Relaxed surfaces of LaSeAs (Pnma)

Miller indices refer to the conventional cell with roughly a = 5.9 Å, b = 5.8 Å, c = 18.0 Å. A slab's termination, or an adsorbate's site, needn't be the most stable one. Unless it was free, the lattice is the bulk crystal's, which may come from another functional.

A (001) slab (8 As, 8 La and 8 Se atoms), relaxed in r2SCAN+rVV10:
24
Lattice="5.8484 0 0 0 5.8784 0 0 0 31.3708" pbc="T T F"
Se 1.462 0.043 7.766
Se 4.386 2.981 7.824
La 4.386 0.049 8.578
La 1.462 2.984 8.75
As 0.205 1.227 11.242
As 2.72 1.227 11.242
As 3.132 4.67 11.156
As 5.641 4.67 11.156
La 4.386 2.885 13.674
La 1.462 5.812 13.815
Se 1.462 2.891 14.463
Se 4.386 5.83 14.577
Se 4.386 2.891 16.794
Se 1.462 5.831 16.908
La 1.462 2.873 17.556
La 4.386 5.824 17.697
As 0.205 4.166 20.129
As 2.72 4.166 20.129
As 3.132 1.731 20.215
As 5.641 1.731 20.215
La 1.462 0.045 22.621
La 4.386 2.989 22.793
Se 4.386 0.042 23.547
Se 1.462 2.982 23.605

A (101) slab (16 As, 16 La and 16 Se atoms), relaxed in r2SCAN+rVV10:
48
Lattice="5.8484 0 0 0 18.8896 0 0 0 25.3938" pbc="T T F"
Se 1.462 13.072 7.92
Se 4.386 3.641 7.987
La 4.386 13.7 8.144
La 1.462 4.292 8.233
As 3.131 7.183 8.78
As 5.642 7.183 8.78
Se 4.386 10.818 8.75
As 3.142 16.715 8.773
As 5.631 16.715 8.773
Se 1.462 1.422 8.861
La 1.462 10.101 8.988
La 4.386 0.717 9.087
La 1.462 14.586 10.671
La 4.386 5.18 10.802
As 0.209 8.033 11.041
As 2.716 8.033 11.041
Se 4.386 13.828 11.008
Se 1.462 4.435 11.099
As 0.199 17.402 11.092
As 2.725 17.402 11.092
Se 1.462 11.605 11.57
Se 4.386 2.194 11.664
La 4.386 10.811 11.811
La 1.462 1.418 11.916
La 4.386 15.643 13.478
La 1.462 6.25 13.582
Se 1.462 14.867 13.73
Se 4.386 5.455 13.824
Se 4.386 12.625 14.295
As 3.124 18.548 14.301
As 5.649 18.548 14.301
Se 1.462 3.233 14.386
As 3.133 9.027 14.353
As 5.64 9.027 14.353
La 1.462 11.881 14.592
La 4.386 2.474 14.723
La 1.462 16.344 16.306
La 4.386 6.96 16.406
Se 4.386 15.639 16.533
As 0.218 0.345 16.621
As 2.707 0.345 16.621
Se 1.462 6.242 16.643
As 0.207 9.877 16.614
As 2.718 9.877 16.614
La 1.462 3.36 17.25
La 4.386 12.768 17.161
Se 1.462 13.42 17.407
Se 4.386 3.988 17.473
